Relaxed structures: Amm2 BaTiO3(100) on F-43m DyNiSb(100)

5 cells of BaTiO3(100) on 4 of DyNiSb(100), with [031] along [01-1]; the film is strained by −0.7% and −0.9% in the plane and +0.8% along its normal. The learned potential PET-MAD placed the film on the substrate, for up to three pairs of terminations. DFT then relaxed up to 6 Å on each side of the interface, with the rest of the substrate held and the rest of the film rigid, and the same atoms of each slab alone.

The interface (25 Ba, 28 Dy, 28 Ni, 75 O, 28 Sb and 25 Ti atoms), relaxed in r2SCAN+rVV10:
209
Lattice="0 8.9006 0 -8.9006 0 0 0 0 56" pbc="T T F"
Ni -6.674 0.003 7.533
Ni -2.224 4.453 7.533
Dy -4.367 0.003 8.723
Dy -0.086 0.004 8.723
Sb -6.678 2.218 8.68
Sb -2.228 2.236 8.682
Dy -8.818 4.453 8.723
Dy -4.537 4.454 8.723
Sb -6.679 6.686 8.682
Sb -2.227 6.668 8.68
Ni -4.45 2.228 10.297
Ni 0 2.228 10.298
Ni -4.451 6.678 10.298
Ni 0 6.678 10.297
Sb -4.445 0 11.863
Sb -0.01 0.001 11.863
Dy -6.676 2.219 11.861
Dy -2.227 2.232 11.862
Sb -8.895 4.45 11.863
Sb -4.461 4.451 11.863
Dy -6.677 6.683 11.862
Dy -2.225 6.669 11.861
Ni -6.675 0 13.434
Ni -2.225 0 13.434
Ni -6.675 4.45 13.434
Ni -2.225 4.45 13.434
Dy -4.45 0 15.008
Dy 0 0 15.008
Sb -6.675 2.225 15.008
Sb -2.225 2.225 15.008
Dy -4.45 4.45 15.008
Dy 0 4.45 15.008
Sb -6.675 6.675 15.008
Sb -2.225 6.675 15.008
Ni -4.45 2.225 16.581
Ni 0 2.225 16.581
Ni -4.45 6.675 16.581
Ni 0 6.675 16.581
Sb -4.45 0 18.155
Sb 0 0 18.155
Dy -6.675 2.225 18.155
Dy -2.225 2.225 18.155
Sb -4.45 4.45 18.155
Sb 0 4.45 18.155
Dy -6.675 6.675 18.155
Dy -2.225 6.675 18.155
Ni -6.675 0 19.728
Ni -2.225 0 19.728
Ni -6.675 4.45 19.728
Ni -2.225 4.45 19.728
Dy -4.45 0 21.302
Dy 0 0 21.302
Sb -6.675 2.225 21.302
Sb -2.225 2.225 21.302
Dy -4.45 4.45 21.302
Dy 0 4.45 21.302
Sb -6.675 6.675 21.302
Sb -2.225 6.675 21.302
Ni -4.45 2.225 22.875
Ni 0 2.225 22.875
Ni -4.45 6.675 22.875
Ni 0 6.675 22.875
Dy -6.683 2.212 24.393
Dy -2.219 2.248 24.392
Dy -6.67 6.673 24.412
Dy -2.233 6.683 24.411
Sb -4.447 0.015 24.514
Sb -4.456 4.441 24.518
Sb -8.896 4.471 24.516
Sb -0.009 8.885 24.51
Ni -2.234 0.016 26.031
Ni -6.672 4.443 26.038
Ni -6.68 8.883 26.049
Ni -2.232 4.482 26.057
Sb -2.091 2.198 27.419
Sb -6.846 2.264 27.421
Sb -6.541 6.56 27.486
Sb -2.368 6.803 27.48
Dy -4.645 0.258 27.875
Dy -4.279 4.214 27.889
Dy -0.131 4.681 27.917
Dy -8.787 8.694 27.896
Ni -0.025 2.243 28.843
Ni -4.447 6.698 28.892
O -5.276 0.483 30.147
O -3.597 4.049 30.139
O -0.758 4.982 30.084
O -8.193 8.396 30.057
Ti -6.968 1.553 30.423
Ti -1.946 3.055 30.445
O -6.21 3.219 30.535
O -2.679 1.346 30.573
O -8.875 2.261 30.639
Ti -0.056 6.727 30.559
Ti -5.504 5.046 30.686
O -7.124 5.831 30.668
O -4.468 6.731 30.741
O -1.824 7.606 30.66
Ti -3.453 8.462 30.694
O -7.046 1.325 32.396
O -1.853 3.252 32.392
O -0.015 6.732 32.435
Ba -0.842 0.529 32.469
Ba -4.471 2.286 32.49
Ba -8.099 4.031 32.472
Ba -2.69 5.796 32.496
Ba -6.28 7.676 32.477
O -5.287 4.919 32.552
O -3.631 8.547 32.551
O -5.318 0.511 34.52
Ti -7.18 1.384 34.519
O -2.638 1.428 34.477
O -8.872 2.28 34.46
Ti -1.875 3.147 34.526
O -6.234 3.18 34.487
O -3.534 4.049 34.517
Ti -5.437 4.941 34.531
O -0.87 4.985 34.486
O -7.101 5.847 34.48
Ti -0.086 6.719 34.545
O -4.441 6.755 34.502
O -1.757 7.617 34.483
O -7.997 8.532 34.483
Ti -3.649 8.483 34.538
Ba -0.948 0.489 36.491
O -7.11 1.403 36.492
Ba -4.508 2.269 36.491
O -1.77 3.183 36.492
Ba -8.068 4.049 36.491
O -5.33 4.963 36.492
Ba -2.728 5.829 36.491
O -8.891 6.743 36.492
Ba -6.288 7.609 36.491
O -3.55 8.524 36.492
O -5.295 0.508 38.493
Ti -7.248 1.352 38.492
O -2.65 1.442 38.493
O -8.855 2.288 38.493
Ti -1.908 3.132 38.492
O -6.21 3.222 38.493
O -3.514 4.068 38.493
Ti -5.468 4.912 38.492
O -0.87 5.002 38.493
O -7.075 5.848 38.493
Ti -0.128 6.692 38.492
O -4.43 6.782 38.493
O -1.734 7.629 38.493
Ti -3.688 8.472 38.492
O -7.991 8.562 38.493
Ba -0.948 0.489 40.495
O -7.11 1.403 40.496
Ba -4.508 2.269 40.495
O -1.77 3.183 40.496
Ba -8.068 4.049 40.495
O -5.33 4.963 40.496
Ba -2.728 5.829 40.495
O -8.891 6.743 40.496
Ba -6.288 7.609 40.495
O -3.55 8.524 40.496
O -5.295 0.508 42.498
Ti -7.248 1.352 42.496
O -2.65 1.442 42.497
O -8.855 2.288 42.498
Ti -1.908 3.132 42.496
O -6.21 3.222 42.497
O -3.514 4.068 42.498
Ti -5.468 4.912 42.496
O -0.87 5.002 42.497
O -7.075 5.848 42.498
Ti -0.128 6.692 42.496
O -4.43 6.782 42.497
O -1.734 7.629 42.498
Ti -3.688 8.472 42.496
O -7.991 8.562 42.497
Ba -0.939 0.492 44.476
O -7.115 1.402 44.481
Ba -4.499 2.272 44.476
O -1.775 3.182 44.481
Ba -8.059 4.052 44.476
O -5.335 4.963 44.481
Ba -2.719 5.832 44.476
O -8.895 6.743 44.481
Ba -6.279 7.613 44.476
O -3.555 8.523 44.481
O -5.334 0.502 46.521
Ti -7.188 1.382 46.532
O -2.671 1.408 46.519
O -8.895 2.282 46.521
O -6.231 3.188 46.519
Ti -1.848 3.162 46.532
O -3.554 4.062 46.521
Ti -5.408 4.942 46.532
O -0.891 4.968 46.519
O -7.114 5.843 46.521
O -4.451 6.749 46.519
Ti -0.068 6.722 46.532
O -1.774 7.623 46.521
O -8.011 8.529 46.519
Ti -3.628 8.502 46.532
Ba -0.93 0.497 48.395
O -7.12 1.4 48.434
Ba -4.49 2.278 48.395
O -1.78 3.18 48.434
Ba -8.051 4.058 48.395
O -5.34 4.96 48.434
Ba -2.71 5.838 48.395
O 0.001 6.74 48.434
Ba -6.271 7.618 48.395
O -3.56 8.52 48.434

The strained slab of Amm2 BaTiO3(100) alone (25 Ba, 75 O and 25 Ti atoms), relaxed in r2SCAN+rVV10:
125
Lattice="0 8.9006 0 -8.9006 0 0 0 0 32" pbc="T T F"
O -5.25 0.515 7.038
O -2.598 1.462 7.038
O -8.81 2.296 7.038
O -6.158 3.241 7.038
O -3.47 4.076 7.038
O -0.818 5.022 7.038
O -7.03 5.856 7.038
O -4.378 6.802 7.038
O -1.69 7.636 7.038
O -7.938 8.582 7.038
Ti -7.251 1.363 7.154
Ti -1.911 3.144 7.154
Ti -5.471 4.923 7.154
Ti -0.131 6.704 7.154
Ti -3.691 8.484 7.154
Ba -0.94 0.5 8.956
O -7.115 1.409 9.035
Ba -4.5 2.28 8.956
O -1.775 3.189 9.035
Ba -8.06 4.06 8.955
O -5.335 4.969 9.035
Ba -2.72 5.84 8.956
O -8.895 6.749 9.035
Ba -6.28 7.62 8.956
O -3.555 8.529 9.035
O -5.309 0.506 11.038
O -2.651 1.435 11.038
O -8.869 2.286 11.038
O -6.212 3.215 11.038
O -3.528 4.066 11.038
O -0.871 4.995 11.038
O -7.089 5.846 11.038
O -4.432 6.775 11.038
O -1.748 7.626 11.038
O -7.992 8.555 11.038
Ti -7.25 1.364 11.053
Ti -1.91 3.144 11.053
Ti -5.47 4.924 11.053
Ti -0.13 6.704 11.053
Ti -3.69 8.484 11.053
Ba -0.954 0.494 13.026
O -7.117 1.408 13.027
Ba -4.514 2.274 13.026
O -1.777 3.188 13.027
Ba -8.075 4.054 13.026
O -5.337 4.969 13.027
Ba -2.734 5.834 13.026
O -8.897 6.749 13.027
Ba -6.294 7.614 13.026
O -3.557 8.529 13.027
O -5.301 0.514 15.028
Ti -7.255 1.357 15.027
O -2.657 1.447 15.028
O -8.861 2.294 15.028
Ti -1.915 3.137 15.027
O -6.217 3.227 15.028
O -3.521 4.074 15.028
Ti -5.475 4.917 15.027
O -0.877 5.007 15.028
O -7.081 5.854 15.028
Ti -0.135 6.697 15.027
O -4.437 6.787 15.028
O -1.741 7.634 15.028
Ti -3.695 8.478 15.027
O -7.997 8.567 15.028
Ba -0.954 0.494 17.03
O -7.117 1.408 17.031
Ba -4.514 2.274 17.03
O -1.777 3.188 17.031
Ba -8.075 4.054 17.03
O -5.337 4.969 17.031
Ba -2.734 5.834 17.03
O -8.897 6.749 17.031
Ba -6.294 7.614 17.03
O -3.557 8.529 17.031
O -5.301 0.514 19.032
Ti -7.255 1.357 19.031
O -2.657 1.447 19.032
O -8.861 2.294 19.032
Ti -1.915 3.137 19.031
O -6.217 3.227 19.032
O -3.521 4.074 19.032
Ti -5.475 4.917 19.031
O -0.877 5.007 19.032
O -7.081 5.854 19.032
Ti -0.135 6.697 19.031
O -4.437 6.787 19.032
O -1.741 7.634 19.032
Ti -3.695 8.478 19.031
O -7.997 8.567 19.032
Ba -0.946 0.497 21.011
O -7.122 1.408 21.016
Ba -4.506 2.278 21.011
O -1.782 3.188 21.016
Ba -8.066 4.058 21.011
O -5.342 4.968 21.016
Ba -2.726 5.838 21.011
O -0.001 6.748 21.016
Ba -6.286 7.618 21.011
O -3.562 8.528 21.016
O -5.341 0.507 23.056
Ti -7.195 1.387 23.067
O -2.678 1.414 23.055
O -0.001 2.288 23.056
O -6.238 3.194 23.055
Ti -1.854 3.167 23.067
O -3.561 4.068 23.056
Ti -5.415 4.947 23.067
O -0.897 4.974 23.055
O -7.121 5.848 23.056
Ti -0.074 6.728 23.067
O -4.458 6.754 23.055
O -1.781 7.628 23.056
O -8.018 8.534 23.055
Ti -3.635 8.508 23.067
Ba -0.937 0.503 24.93
Ba -4.497 2.283 24.93
Ba -8.057 4.063 24.93
Ba -2.717 5.843 24.93
Ba -6.277 7.623 24.93
O -7.127 1.405 24.969
O -1.786 3.186 24.969
O -5.346 4.966 24.969
O -0.006 6.746 24.969
O -3.566 8.526 24.969

The interface (25 Ba, 28 Dy, 28 Ni, 75 O, 28 Sb and 25 Ti atoms), relaxed in r2SCAN+rVV10:
209
Lattice="0 8.9006 0 -8.9006 0 0 0 0 56" pbc="T T F"
Ni -6.674 0.003 7.179
Ni -2.224 4.453 7.179
Sb -6.678 2.218 8.326
Sb -2.228 2.236 8.329
Sb -6.679 6.686 8.329
Sb -2.227 6.668 8.326
Dy -4.367 0.003 8.369
Dy -0.086 0.004 8.369
Dy -8.818 4.453 8.369
Dy -4.537 4.454 8.369
Ni -4.45 2.228 9.944
Ni 0 2.228 9.944
Ni -4.451 6.678 9.944
Ni 0 6.678 9.944
Sb -4.445 0 11.509
Sb -0.01 0.001 11.509
Dy -6.676 2.219 11.508
Dy -2.227 2.232 11.508
Sb -8.895 4.45 11.509
Sb -4.461 4.451 11.509
Dy -6.677 6.683 11.508
Dy -2.225 6.669 11.508
Ni -6.675 0 13.081
Ni -2.225 0 13.081
Ni -6.675 4.45 13.081
Ni -2.225 4.45 13.081
Dy -4.45 0 14.654
Dy 0 0 14.654
Sb -6.675 2.225 14.654
Sb -2.225 2.225 14.654
Dy -4.45 4.45 14.654
Dy 0 4.45 14.654
Sb -6.675 6.675 14.654
Sb -2.225 6.675 14.654
Ni -4.45 2.225 16.228
Ni 0 2.225 16.228
Ni -4.45 6.675 16.228
Ni 0 6.675 16.228
Sb -4.45 0 17.801
Sb 0 0 17.801
Dy -6.675 2.225 17.801
Dy -2.225 2.225 17.801
Sb -4.45 4.45 17.801
Sb 0 4.45 17.801
Dy -6.675 6.675 17.801
Dy -2.225 6.675 17.801
Ni -6.675 0 19.375
Ni -2.225 0 19.375
Ni -6.675 4.45 19.375
Ni -2.225 4.45 19.375
Dy -4.45 0 20.948
Dy 0 0 20.948
Sb -6.675 2.225 20.948
Sb -2.225 2.225 20.948
Dy -4.45 4.45 20.948
Dy 0 4.45 20.948
Sb -6.675 6.675 20.948
Sb -2.225 6.675 20.948
Ni -4.45 2.225 22.521
Ni 0 2.225 22.521
Ni -4.45 6.675 22.521
Ni 0 6.675 22.521
Sb -4.45 0.005 24.08
Dy -6.685 2.221 24.088
Dy -2.218 2.227 24.087
Sb -4.454 4.444 24.078
Sb -0.002 4.455 24.104
Dy -6.672 6.672 24.084
Dy -2.231 6.679 24.084
Sb -0.001 8.894 24.107
Ni -6.678 4.458 25.632
Ni -2.24 4.465 25.628
Ni -6.666 8.884 25.631
Ni -2.227 8.89 25.636
Dy -4.439 0.012 27.196
Sb -6.616 2.21 27.245
Sb -2.288 2.239 27.244
Dy -4.467 4.436 27.19
Dy -0.043 4.616 27.238
Sb -6.614 6.66 27.244
Sb -2.298 6.687 27.247
Dy -8.866 8.73 27.247
Ni -0.001 2.225 28.054
Ni -4.466 6.671 28.762
O -4.479 6.671 30.584
Ba -5.457 0.477 30.888
O -2.713 1.307 30.933
Ba -0.062 2.209 30.92
O -6.222 3.14 30.938
Ba -3.565 3.94 30.897
O -0.873 4.881 30.875
Ba -7.14 5.792 30.863
Ba -1.851 7.529 30.856
O -8.073 8.468 30.871
O -2.704 5.791 32.75
O -6.222 7.55 32.749
O -0.908 0.426 32.832
O -7.141 1.345 32.812
Ti -2.765 1.29 32.777
O -4.468 2.21 32.836
Ti -6.31 3.099 32.78
O -1.808 3.129 32.81
O -8.03 4.008 32.831
O -5.333 4.933 32.779
Ti -0.949 4.868 32.761
O -0.02 6.683 32.808
Ti -8.118 8.428 32.766
O -3.603 8.428 32.78
Ti -4.522 6.653 32.9
Ba -5.421 0.456 34.838
Ba -0.067 2.207 34.839
Ba -3.606 3.958 34.837
O -0.92 4.905 34.841
Ba -7.212 5.759 34.838
O -4.474 6.672 34.78
Ba -1.819 7.553 34.838
O -8.014 8.443 34.84
O -2.688 1.318 34.858
O -6.235 3.133 34.859
O -0.863 0.441 36.828
Ti -2.817 1.284 36.826
O -7.119 1.374 36.828
O -4.424 2.221 36.828
Ti -6.377 3.065 36.826
O -1.779 3.154 36.828
O -7.984 4.001 36.828
Ti -1.037 4.845 36.826
O -5.339 4.934 36.828
O -2.643 5.781 36.828
Ti -4.597 6.625 36.826
O -8.9 6.715 36.828
O -6.204 7.561 36.828
Ti -8.158 8.405 36.826
O -3.559 8.495 36.828
Ba -5.417 0.421 38.83
O -2.679 1.336 38.831
Ba -0.076 2.201 38.83
O -6.239 3.116 38.831
Ba -3.637 3.982 38.83
O -0.899 4.896 38.831
Ba -7.197 5.762 38.83
O -4.459 6.676 38.831
Ba -1.857 7.542 38.83
O -8.02 8.456 38.831
O -0.863 0.441 40.832
Ti -2.817 1.284 40.83
O -7.119 1.374 40.832
O -4.424 2.221 40.832
Ti -6.377 3.065 40.83
O -1.779 3.154 40.832
O -7.984 4.001 40.832
Ti -1.037 4.845 40.83
O -5.339 4.934 40.832
O -2.643 5.781 40.832
Ti -4.597 6.625 40.83
O -8.9 6.715 40.832
O -6.204 7.561 40.832
Ti -8.158 8.405 40.83
O -3.559 8.495 40.832
Ba -5.417 0.421 42.834
O -2.679 1.336 42.835
Ba -0.076 2.201 42.834
O -6.239 3.116 42.835
Ba -3.637 3.982 42.834
O -0.899 4.896 42.835
Ba -7.197 5.762 42.834
O -4.459 6.676 42.835
Ba -1.857 7.542 42.834
O -8.02 8.456 42.835
O -0.867 0.434 44.823
Ti -2.812 1.292 44.805
O -7.11 1.363 44.823
O -4.427 2.214 44.823
Ti -6.372 3.072 44.805
O -1.77 3.143 44.823
O -7.987 3.994 44.823
O -5.33 4.923 44.823
Ti -1.032 4.852 44.805
O -2.647 5.774 44.823
Ti -4.592 6.632 44.805
O -8.89 6.703 44.823
O -6.207 7.554 44.823
Ti -8.152 8.412 44.805
O -3.55 8.483 44.823
O -2.678 1.336 46.82
O -6.238 3.116 46.82
O -0.897 4.896 46.82
O -4.458 6.676 46.82
O -8.018 8.456 46.82
Ba -5.407 0.424 46.895
Ba -0.067 2.204 46.895
Ba -3.627 3.985 46.895
Ba -7.187 5.765 46.895
Ba -1.847 7.545 46.895
Ti -2.816 1.29 48.707
Ti -6.376 3.071 48.707
Ti -1.036 4.851 48.707
Ti -4.596 6.631 48.707
Ti -8.156 8.411 48.707
O -0.811 0.44 48.831
O -7.061 1.387 48.831
O -4.372 2.22 48.831
O -1.72 3.168 48.831
O -7.932 4.001 48.831
O -5.281 4.948 48.831
O -2.591 5.781 48.831
O -8.841 6.728 48.831
O -6.152 7.561 48.831
O -3.5 8.508 48.831

The strained slab of Amm2 BaTiO3(100) alone (25 Ba, 75 O and 25 Ti atoms), relaxed in r2SCAN+rVV10:
125
Lattice="0 8.9006 0 -8.9006 0 0 0 0 32" pbc="T T F"
O -2.696 1.331 7.024
O -6.256 3.111 7.024
O -0.916 4.891 7.024
O -4.476 6.671 7.024
O -8.036 8.452 7.024
Ba -5.406 0.428 7.065
Ba -0.066 2.208 7.065
Ba -3.626 3.988 7.065
Ba -7.186 5.769 7.065
Ba -1.846 7.549 7.065
O -0.911 0.434 8.945
O -7.148 1.34 8.945
Ti -2.763 1.31 8.929
O -4.471 2.214 8.945
Ti -6.323 3.09 8.929
O -1.807 3.12 8.945
O -8.031 3.994 8.945
O -5.367 4.9 8.945
Ti -0.983 4.87 8.929
O -2.691 5.774 8.945
Ti -4.543 6.651 8.929
O -0.027 6.68 8.945
O -6.251 7.554 8.945
Ti -8.103 8.431 8.929
O -3.587 8.46 8.945
Ba -5.412 0.426 10.988
O -2.691 1.332 10.975
Ba -0.071 2.206 10.988
O -6.251 3.112 10.975
Ba -3.631 3.986 10.988
O -0.911 4.892 10.975
Ba -7.192 5.766 10.988
O -4.471 6.673 10.975
Ba -1.851 7.546 10.988
O -8.031 8.453 10.975
O -0.868 0.44 12.967
Ti -2.822 1.283 12.965
O -7.124 1.373 12.967
O -4.429 2.22 12.967
Ti -6.382 3.063 12.965
O -1.784 3.153 12.967
O -7.989 4 12.967
Ti -1.042 4.843 12.965
O -5.344 4.933 12.967
O -2.648 5.78 12.967
Ti -4.602 6.624 12.965
O -0.004 6.713 12.967
O -6.209 7.56 12.967
Ti -8.162 8.404 12.965
O -3.564 8.493 12.967
Ba -5.422 0.42 14.969
O -2.684 1.335 14.97
Ba -0.082 2.2 14.969
O -6.244 3.115 14.97
Ba -3.642 3.98 14.969
O -0.904 4.895 14.97
Ba -7.202 5.76 14.969
O -4.464 6.675 14.97
Ba -1.862 7.541 14.969
O -8.024 8.455 14.97
O -0.868 0.44 16.971
Ti -2.822 1.283 16.969
O -7.124 1.373 16.971
O -4.429 2.22 16.971
Ti -6.382 3.063 16.969
O -1.784 3.153 16.971
O -7.989 4 16.971
Ti -1.042 4.843 16.969
O -5.344 4.933 16.971
O -2.648 5.78 16.971
Ti -4.602 6.624 16.969
O -0.004 6.713 16.971
O -6.209 7.56 16.971
Ti -8.162 8.404 16.969
O -3.564 8.493 16.971
Ba -5.422 0.42 18.973
O -2.684 1.335 18.974
Ba -0.082 2.2 18.973
O -6.244 3.115 18.974
Ba -3.642 3.98 18.973
O -0.904 4.895 18.974
Ba -7.202 5.76 18.973
O -4.464 6.675 18.974
Ba -1.862 7.541 18.973
O -8.024 8.455 18.974
Ti -2.817 1.291 20.944
Ti -6.377 3.071 20.944
Ti -1.037 4.851 20.944
Ti -4.597 6.631 20.944
Ti -8.157 8.411 20.944
O -0.872 0.433 20.962
O -7.115 1.362 20.962
O -4.432 2.213 20.962
O -1.775 3.142 20.962
O -7.992 3.993 20.962
O -5.335 4.922 20.962
O -2.652 5.773 20.962
O -8.895 6.702 20.962
O -6.212 7.553 20.962
O -3.555 8.482 20.962
Ba -5.412 0.423 23.034
O -2.683 1.334 22.959
Ba -0.072 2.203 23.034
O -6.243 3.115 22.959
Ba -3.632 3.983 23.034
O -0.902 4.895 22.959
Ba -7.192 5.763 23.034
O -4.463 6.675 22.959
Ba -1.852 7.544 23.034
O -8.023 8.455 22.959
Ti -2.821 1.289 24.846
Ti -6.381 3.069 24.846
Ti -1.041 4.849 24.846
Ti -4.601 6.629 24.846
Ti -8.161 8.41 24.846
O -0.816 0.439 24.97
O -7.066 1.386 24.97
O -4.377 2.219 24.97
O -1.725 3.166 24.97
O -7.937 3.999 24.97
O -5.286 4.946 24.97
O -2.596 5.779 24.97
O -8.846 6.726 24.97
O -6.157 7.559 24.97
O -3.505 8.507 24.97
